Relaxed structures: SnO on SnSe2

In the stack, the two sheets are strained by up to about 3% to share a cell.

The stack (O32Se36Sn50), relaxed in r2SCAN+rVV10:
118
Lattice="13.6619 0 0 -2.1018 16.5963 0 0 0 23.2958" pbc="T T F"
Se 5.787 0.304 6.99
Se 9.459 1.232 6.996
Se 13.138 2.151 6.993
Se 3.16 3.072 6.992
Se 6.831 3.998 6.998
Se 10.51 4.919 6.996
Se 0.53 5.84 6.997
Se 4.203 6.764 7.001
Se 7.881 7.685 7
Se 11.562 8.606 6.999
Se 1.575 9.529 7.002
Se 5.254 10.449 7.001
Se 8.935 11.37 6.997
Se -1.052 12.294 7
Se 2.627 13.214 6.998
Se 6.31 14.134 6.993
Se 9.984 15.061 6.997
Se 0.002 15.979 6.995
Sn -0.001 0 8.578
Sn 3.681 0.921 8.572
Sn 7.357 1.844 8.576
Sn 11.036 2.764 8.579
Sn 1.053 3.686 8.575
Sn 4.729 4.609 8.578
Sn 8.41 5.53 8.582
Sn 12.086 6.452 8.579
Sn 2.101 7.375 8.581
Sn 5.781 8.297 8.584
Sn 9.458 9.22 8.581
Sn -0.528 10.143 8.582
Sn 3.152 11.064 8.583
Sn 6.832 11.987 8.578
Sn 10.506 12.91 8.579
Sn 0.524 13.831 8.58
Sn 4.206 14.753 8.574
Sn 7.88 15.676 8.576
Se 11.559 0.62 10.166
Se 1.57 1.545 10.151
Se 5.257 2.447 10.157
Se 8.925 3.381 10.166
Se 12.596 4.304 10.156
Se 2.622 5.212 10.162
Se 6.295 6.145 10.17
Se 9.971 7.068 10.164
Se -0.003 7.982 10.168
Se 3.672 8.913 10.173
Se 7.353 9.838 10.166
Se 11.04 10.752 10.169
Se 1.051 11.683 10.173
Se 4.733 12.611 10.162
Se 8.421 13.519 10.165
Se -1.573 14.452 10.169
Se 2.105 15.379 10.155
Se 5.793 16.282 10.158
Sn 7.132 0.175 13.939
Sn 1.89 1.202 13.942
Sn 10.295 2.243 13.931
Sn 5.037 3.291 13.939
Sn -0.208 4.32 13.938
Sn 8.194 5.357 13.929
Sn 2.94 6.4 13.933
Sn 11.349 7.434 13.933
Sn 6.088 8.467 13.929
Sn 0.838 9.506 13.929
Sn 9.24 10.542 13.931
Sn 3.985 11.574 13.934
Sn -1.266 12.615 13.929
Sn 7.133 13.655 13.934
Sn 1.883 14.684 13.94
Sn 10.294 15.727 13.931
O 0.307 0.168 15.109
O 11.346 0.687 15.115
O 8.718 1.207 15.108
O 6.089 1.729 15.122
O 3.464 2.245 15.112
O 0.837 2.761 15.122
O 11.87 3.282 15.107
O 9.244 3.8 15.115
O 6.617 4.32 15.11
O 3.986 4.841 15.121
O 1.364 5.358 15.111
O 12.396 5.874 15.117
O 9.769 6.395 15.106
O 7.142 6.912 15.116
O 4.515 7.432 15.111
O 1.885 7.951 15.118
O -0.74 8.469 15.107
O 10.294 8.987 15.114
O 7.666 9.506 15.107
O 5.041 10.023 15.119
O 2.41 10.542 15.11
O -0.216 11.061 15.115
O 10.818 11.58 15.106
O 8.192 12.101 15.115
O 5.562 12.616 15.11
O 2.938 13.134 15.122
O 0.306 13.652 15.111
O 11.345 14.172 15.114
O 8.716 14.692 15.106
O 6.089 15.213 15.118
O 3.461 15.728 15.112
O 0.837 16.245 15.124
Sn 4.513 0.689 16.295
Sn 12.921 1.726 16.292
Sn 7.667 2.766 16.293
Sn 2.412 3.801 16.295
Sn 10.819 4.838 16.291
Sn 5.565 5.877 16.293
Sn 0.312 6.913 16.293
Sn 8.717 7.948 16.291
Sn 3.462 8.987 16.294
Sn 11.871 10.025 16.291
Sn 6.615 11.062 16.293
Sn 1.36 12.096 16.294
Sn 9.769 13.135 16.29
Sn 4.513 14.173 16.294
Sn -0.741 15.209 16.294
Sn 7.667 16.246 16.291
